Relaxed structures: PdCrTe4

In PdCrTe4, every Te atom was replaced by S or Se. Each began in the structure of PdCrTe4, and the atoms and the lattice relaxed within its symmetry.

PdCrTe4 (P2/m), spin-polarized, relaxed in rev-vdW-DF2 (VASP):
{"group": "P2/m", "cell": {"a": 5.58, "b": 3.988, "c": 6.818, "beta": 90.09}, "sites": [["Cr", "1f", 0, 0.5, 0.5], ["Pd", "1a", 0, 0, 0], ["Te", "2m", 0.2659, 0, 0.6578], ["Te", "2n", 0.253, 0.5, 0.167]]}

PdCrTe4 (P2/m), spin-polarized, relaxed in vdW-DF-cx (SIESTA):
{"group": "P2/m", "cell": {"a": 5.666, "b": 3.955, "c": 6.734, "beta": 90.36}, "sites": [["Cr", "1f", 0, 0.5, 0.5], ["Pd", "1a", 0, 0, 0], ["Te", "2m", 0.2668, 0, 0.6593], ["Te", "2n", 0.2571, 0.5, 0.1672]]}

PdCrS4 (P2/m), spin-polarized, relaxed in rev-vdW-DF2 (VASP):
{"group": "P2/m", "cell": {"a": 4.977, "b": 3.471, "c": 5.97, "beta": 90.31}, "sites": [["Cr", "1f", 0, 0.5, 0.5], ["Pd", "1a", 0, 0, 0], ["S", "2m", 0.262, 0, 0.3441], ["S", "2n", 0.2571, 0.5, 0.8288]]}

PdCrS4 (P2/m), spin-polarized, relaxed in vdW-DF-cx (SIESTA):
{"group": "P2/m", "cell": {"a": 4.899, "b": 3.454, "c": 5.94, "beta": 90.26}, "sites": [["Cr", "1f", 0, 0.5, 0.5], ["Pd", "1a", 0, 0, 0], ["S", "2m", 0.2684, 0, 0.345], ["S", "2n", 0.2639, 0.5, 0.8278]]}

PdCrSe4 (P2/m), spin-polarized, relaxed in rev-vdW-DF2 (VASP):
{"group": "P2/m", "cell": {"a": 5.245, "b": 3.669, "c": 6.27, "beta": 90.1}, "sites": [["Cr", "1f", 0, 0.5, 0.5], ["Pd", "1a", 0, 0, 0], ["Se", "2m", 0.266, 0, 0.344], ["Se", "2n", 0.2588, 0.5, 0.8307]]}

PdCrSe4 (P2/m), spin-polarized, relaxed in vdW-DF-cx (SIESTA):
{"group": "P2/m", "cell": {"a": 5.263, "b": 3.651, "c": 6.232, "beta": 90.04}, "sites": [["Cr", "1f", 0, 0.5, 0.5], ["Pd", "1a", 0, 0, 0], ["Se", "2m", 0.268, 0, 0.6567], ["Se", "2n", 0.263, 0.5, 0.1698]]}
